Relaxed surfaces of ZnBe4Se5 (I-4)

Miller indices refer to the conventional cell with roughly a = 8.3 Å, c = 5.3 Å. A slab's termination, or an adsorbate's site, needn't be the most stable one. Unless it was free, the lattice is the bulk crystal's, which may come from another functional.

A (120) slab (24 Be, 30 Se and 6 Zn atoms), relaxed in r2SCAN:
60
Lattice="5.2686 0 0 0 18.5831 0 0 0 23.4504" pbc="T T F"
Se 1.502 0.063 6.822
Se 1.224 10.969 6.921
Se 1.188 15.032 6.94
Se 1.353 7.393 7.05
Se 1.323 3.725 7.053
Zn 2.319 13.008 7.433
Be 2.368 1.906 7.533
Be 2.339 16.772 7.486
Be 2.355 5.555 7.574
Be 2.34 9.235 7.552
Zn 0.116 0.01 8.821
Be 0.092 11.102 8.838
Be 0.064 3.723 8.894
Se 4.1 5.588 8.853
Be 0.058 7.456 8.863
Be 0.076 14.88 8.867
Se 3.94 16.636 8.944
Se 3.952 1.965 8.997
Se 4.009 9.279 8.951
Se 4.136 12.994 8.989
Se 1.476 11.164 10.646
Se 1.386 14.87 10.747
Se 1.28 3.606 10.814
Se 1.262 7.541 10.786
Be 2.682 9.281 10.793
Be 2.722 13.04 10.762
Be 2.718 16.703 10.832
Be 2.705 1.862 10.881
Zn 2.693 5.577 10.852
Se 1.48 18.574 10.878
Be 0.084 0.021 12.619
Zn 0.058 11.147 12.599
Se 3.914 13.119 12.637
Be 0.07 14.862 12.569
Se 4.115 16.734 12.573
Se 4.02 1.855 12.704
Be 0.088 3.684 12.688
Be 0.048 7.444 12.658
Se 3.896 9.184 12.665
Se 4.11 5.561 12.804
Se 1.305 0.089 14.506
Se 1.502 3.731 14.462
Se 1.374 7.446 14.5
Se 1.317 14.759 14.453
Be 2.711 1.845 14.583
Be 2.726 5.623 14.612
Be 2.692 9.269 14.588
Se 1.465 11.137 14.597
Be 2.698 13.002 14.556
Zn 2.751 16.715 14.629
Be 4.974 7.49 15.899
Be 4.989 11.17 15.877
Be 5.002 14.819 15.917
Zn 4.953 3.717 16.017
Be 4.973 18.536 15.964
Se 3.987 9.332 16.401
Se 3.958 12.999 16.397
Se 3.823 1.692 16.51
Se 3.858 5.755 16.53
Se 4.136 16.662 16.628

A (312) slab (24 Be, 30 Se and 6 Zn atoms), relaxed in r2SCAN with the first 20 atoms held:
60
Lattice="6.4399 0 0 2.1296 15.1851 0 0 0 23.4945" pbc="T T F"
Se 2.08 8.284 10.691
Zn 0 0 10.811
Se 6.418 2.425 10.822
Be 4.262 3.048 10.797
Be 2.127 6.044 10.818
Be 6.448 9.132 10.794
Se 6.427 11.389 10.811
Be 4.301 12.146 10.836
Se 4.416 14.377 10.789
Se 4.224 5.284 10.943
Se 3.158 2.214 12.552
Se 5.494 8.307 12.65
Be 1.086 3.062 12.655
Se 1.065 5.318 12.672
Be 5.379 6.076 12.696
Zn 3.207 9.115 12.672
Se 3.185 11.54 12.682
Be 7.469 12.162 12.657
Be 5.334 15.159 12.678
Se 7.432 14.398 12.803
Se 4.235 5.243 6.827
Se 2.204 8.331 7.021
Se 6.665 11.344 6.953
Se 4.291 14.656 6.978
Se 6.444 2.344 7.087
Be 0.242 0.252 7.542
Be 4.524 3.226 7.541
Be 2.449 6.231 7.509
Be 6.773 9.285 7.545
Zn 4.584 12.357 7.465
Se 7.426 14.359 8.806
Be 3.213 0.015 8.868
Be 1.069 3.031 8.924
Zn 5.313 6.038 8.863
Be 3.174 9.099 8.885
Be 7.484 12.094 8.89
Se 3.203 2.27 8.974
Se 1.175 5.255 8.957
Se 5.333 8.47 8.952
Se 3.141 11.339 9.074
Se 6.362 11.323 14.415
Se 6.526 2.237 14.481
Se 4.245 5.435 14.532
Se 4.255 14.421 14.543
Be 6.43 0.001 14.625
Zn 4.223 3.008 14.625
Be 2.088 6.082 14.585
Be 6.412 9.087 14.58
Be 4.281 12.146 14.574
Se 2.072 8.322 14.676
Be 5.647 6.299 15.923
Be 3.437 0.245 15.971
Be 1.319 3.22 15.954
Be 3.533 9.284 15.952
Zn 7.791 12.378 16.011
Se 1.072 5.318 16.424
Se 5.419 8.377 16.448
Se 3.437 11.369 16.487
Se 7.513 14.67 16.53
Se 3.11 2.262 16.66
